Relaxed structures from a DFT study of the Σ3 (55-1)/(117)[1-10] asymmetric tilt grain boundary in diamond-cubic C

They can include metastable forms and reference structures, such as a clean host or a free molecule. Learned potentials proposed many of the starting structures, and made any amorphous part.

One form of the boundary (C174), relaxed in r2SCAN:
174
Lattice="5.0347 0 0 -1.2587 8.9886 0 1.2579 -3.6847 22.1129" pbc="T T T"
C 1.877 0.43 0.047
C 4.416 0.438 0.06
C 0.629 3.09 0.425
C 3.146 3.075 0.383
C 1.891 3.968 0.551
C 4.402 3.967 0.55
C 0.629 6.608 0.991
C 3.147 6.626 0.96
C -0.629 7.501 1.09
C 1.888 7.504 1.091
C 1.874 1.135 1.406
C 4.419 1.138 1.412
C 3.146 1.962 1.446
C 0.63 2.049 1.552
C 1.914 4.679 1.945
C 4.38 4.676 1.942
C 0.626 5.537 2.115
C 3.15 5.585 2.079
C -0.625 8.22 2.473
C 1.883 8.221 2.47
C 1.88 0.118 2.583
C 4.413 0.115 2.589
C 3.146 2.611 2.721
C 0.63 2.799 2.954
C 2.021 3.586 2.99
C 4.273 3.584 2.988
C 0.625 6.242 3.509
C 3.15 6.314 3.487
C -0.626 7.187 3.621
C 1.884 7.164 3.596
C 1.888 0.865 3.976
C 4.404 0.864 3.977
C 3.146 1.715 3.99
C 0.629 1.785 4.082
C 3.15 3.972 4.103
C 0.627 5.262 4.728
C 3.148 5.308 4.668
C -0.628 7.939 5.036
C 1.885 7.878 4.954
C 1.92 -0.173 5.125
C 4.372 -0.175 5.124
C 3.147 2.835 5.08
C 0.629 2.78 5.23
C 1.879 5.412 5.535
C 4.413 5.426 5.54
C 1.895 2.934 5.985
C 4.398 2.936 5.985
C 1.884 6.822 6.14
C -0.627 6.849 6.164
C 2.295 0.424 6.532
C 3.998 0.424 6.531
C 1.897 4.343 6.645
C 4.396 4.348 6.647
C 0.638 6.989 7.022
C 3.137 6.987 7.022
C 1.929 1.838 7.09
C 4.363 1.839 7.09
C 0.63 4.507 7.505
C 3.145 4.513 7.518
C 1.934 -0.604 7.639
C 4.358 -0.604 7.638
C 0.629 1.994 7.945
C 3.146 2.059 8.011
C 0.632 5.918 8.134
C 3.143 5.922 8.137
C 0.629 -0.406 8.463
C 3.146 -0.453 8.559
C 0.629 3.43 8.603
C 3.146 3.451 8.634
C 1.886 6.09 9.012
C 4.406 6.095 9
C 0.629 0.979 9.102
C 3.146 0.981 9.136
C 1.883 3.615 9.495
C 4.41 3.616 9.492
C 0.63 -1.48 9.608
C 3.146 -1.496 9.653
C 1.884 1.159 9.994
C 4.409 1.158 9.992
C 1.884 5.026 10.124
C 4.409 5.029 10.118
C 1.878 -1.311 10.5
C 4.414 -1.313 10.498
C 1.884 2.564 10.621
C 4.408 2.564 10.618
C 0.625 5.205 10.996
C 3.151 5.202 10.993
C 1.883 0.102 11.12
C 4.409 0.099 11.117
C 0.626 2.74 11.495
C 3.15 2.74 11.492
C 0.62 6.617 11.615
C 3.156 6.615 11.613
C 0.625 0.275 11.994
C 3.15 0.278 11.988
C 0.625 4.146 12.121
C 3.15 4.145 12.119
C 1.888 6.8 12.46
C 4.404 6.784 12.505
C 0.624 1.688 12.621
C 3.151 1.689 12.617
C 1.888 4.323 12.977
C 4.405 4.325 13.01
C 0.628 -0.791 13.112
C 3.148 -0.786 13.1
C 1.888 1.853 13.479
C 4.405 1.874 13.51
C 4.405 5.71 13.65
C 1.888 5.757 13.554
C 1.891 -0.618 13.976
C 4.402 -0.614 13.978
C 1.888 3.245 14.102
C 4.405 3.31 14.167
C 0.676 5.908 14.475
C 3.1 5.908 14.474
C 1.889 0.791 14.595
C 4.404 0.797 14.608
C 0.671 3.465 15.023
C 3.105 3.466 15.023
C 1.897 -1.683 15.091
C 4.395 -1.685 15.091
C 0.638 0.956 15.466
C 3.137 0.961 15.468
C 1.036 4.88 15.581
C 2.739 4.88 15.581
C 5.661 -1.545 15.949
C 3.15 -1.518 15.973
C 0.636 2.368 16.128
C 3.139 2.37 16.128
C 0.62 -0.122 16.573
C 3.155 -0.108 16.578
C 4.405 2.524 16.883
C 1.887 2.469 17.033
C 0.662 5.479 16.989
C 3.114 5.477 16.988
C 5.662 -2.635 17.076
C 3.149 -2.574 17.159
C 1.885 -0.004 17.444
C 4.407 0.042 17.385
C 1.884 1.332 18.01
C 4.405 3.519 18.031
C 1.888 3.589 18.123
C 0.63 4.44 18.136
C 3.146 4.439 18.137
C 3.15 -1.86 18.516
C 5.66 -1.883 18.492
C 1.884 -1.01 18.626
C 4.409 -0.938 18.604
C 0.761 1.72 19.125
C 3.013 1.718 19.123
C 4.404 2.505 19.159
C 1.888 2.693 19.392
C 0.621 5.189 19.524
C 3.154 5.186 19.53
C 3.151 -2.917 19.643
C 5.659 -2.916 19.64
C 1.884 -0.281 20.034
C 4.408 -0.233 19.998
C 0.654 0.628 20.171
C 3.12 0.625 20.168
C 4.404 3.255 20.561
C 1.888 3.342 20.667
C 0.615 4.166 20.701
C 3.159 4.169 20.707
C 3.146 -2.2 21.022
C 5.663 -2.197 21.023
C 4.405 -1.304 21.122
C 1.887 -1.322 21.153
C 0.632 1.337 21.562
C 3.142 1.336 21.561
C 1.888 2.229 21.73
C 4.405 2.214 21.688
C 0.618 4.866 22.053
C 3.157 4.874 22.066
